Relaxed point defects in Ni5Ta3O12 (R-3)

Each is one defect in a periodic cell, named by the atoms that it adds and removes. Nearby atoms may have rearranged, and its site needn't be the most stable one. Unless it was free, the lattice is the bulk crystal's, which may come from another functional.

One O vacancy (Ni20O47Ta12, net moment 36 μB), relaxed in r2SCAN:
79
Lattice="5.1164 8.8619 0 5.1164 -8.8619 0 0 29.5398 -9.4161" pbc="T T T"
Ni 2.493 30.951 -9.177
Ni 7.73 30.998 -9.187
Ni 5.105 35.537 -9.22
Ni 5.102 26.583 -9.072
O 1.632 23.689 -8.452
O 4.217 33.903 -8.517
O 4.321 31.045 -8.397
O 1.829 26.666 -8.262
O 4.06 19.224 -8.208
O 6.905 20.476 -8.203
O 4.359 22.326 -8.194
O 6.729 23.659 -8.144
O 4.252 24.962 -8.108
O 6.956 26.613 -8.119
O 4.161 28.151 -8.108
O 6.83 29.429 -8.14
Ni 5.118 20.706 -7.308
Ta 7.919 24.988 -7.344
Ta 5.075 29.763 -7.319
Ta 2.216 24.964 -7.248
Ta 2.643 19.227 -6.786
Ta 7.541 19.162 -6.805
Ta 5.068 23.609 -6.808
O 3.366 17.618 -5.986
O 8.438 17.632 -5.951
O 8.625 20.622 -5.961
O 5.819 13.148 -5.869
O 3.399 14.925 -5.916
O 0.88 19.331 -5.939
O 5.854 22.128 -5.852
O 3.326 23.743 -5.935
O 6.116 25.018 -5.938
Ni 5.453 15.156 -5.822
Ni 5.586 17.388 -5.814
O 5.947 19.38 -5.797
O 3.488 20.624 -5.816
Ni 5.118 8.852 -4.98
Ni 2.58 13.316 -4.985
Ni 7.617 13.29 -4.932
Ni 7.513 16.245 -4.552
Ni 5.086 11.833 -4.476
Ni 2.636 16.246 -4.507
Ni 5.105 20.656 -4.454
O 4.365 7.456 -3.616
O 6.723 8.914 -3.597
O 4.266 10.215 -3.572
O 6.87 5.785 -3.492
O 4.056 13.286 -3.502
O 6.88 14.609 -3.492
O 4.141 4.527 -3.445
O 1.597 8.853 -3.422
O 1.828 11.854 -3.435
O 6.885 11.929 -3.449
O 4.265 16.343 -3.397
O 9.336 10.266 -3.346
Ta 5.136 6.044 -2.663
Ta 2.626 10.241 -2.604
Ta 7.555 10.295 -2.608
Ni 5.093 14.745 -2.529
Ta 5.073 -0.15 -2.202
Ta 2.448 4.528 -2.075
Ta 7.787 4.462 -2.086
Ni 5.116 8.87 -2.107
O 6.091 1.388 -1.282
O 3.251 2.936 -1.269
O 8.467 2.857 -1.254
O 5.981 4.573 -1.318
O 3.525 5.937 -1.287
O 3.344 0.133 -1.245
O 5.883 7.227 -1.24
O 3.334 9.024 -1.191
O 6.14 10.344 -1.193
O 5.853 -1.524 -1.113
O 0.836 4.549 -1.093
O 8.628 5.838 -1.105
Ni 5.118 -5.944 -0.196
Ni 2.534 -1.47 -0.236
Ni 7.677 -1.432 -0.22
Ni 5.115 2.933 -0.244
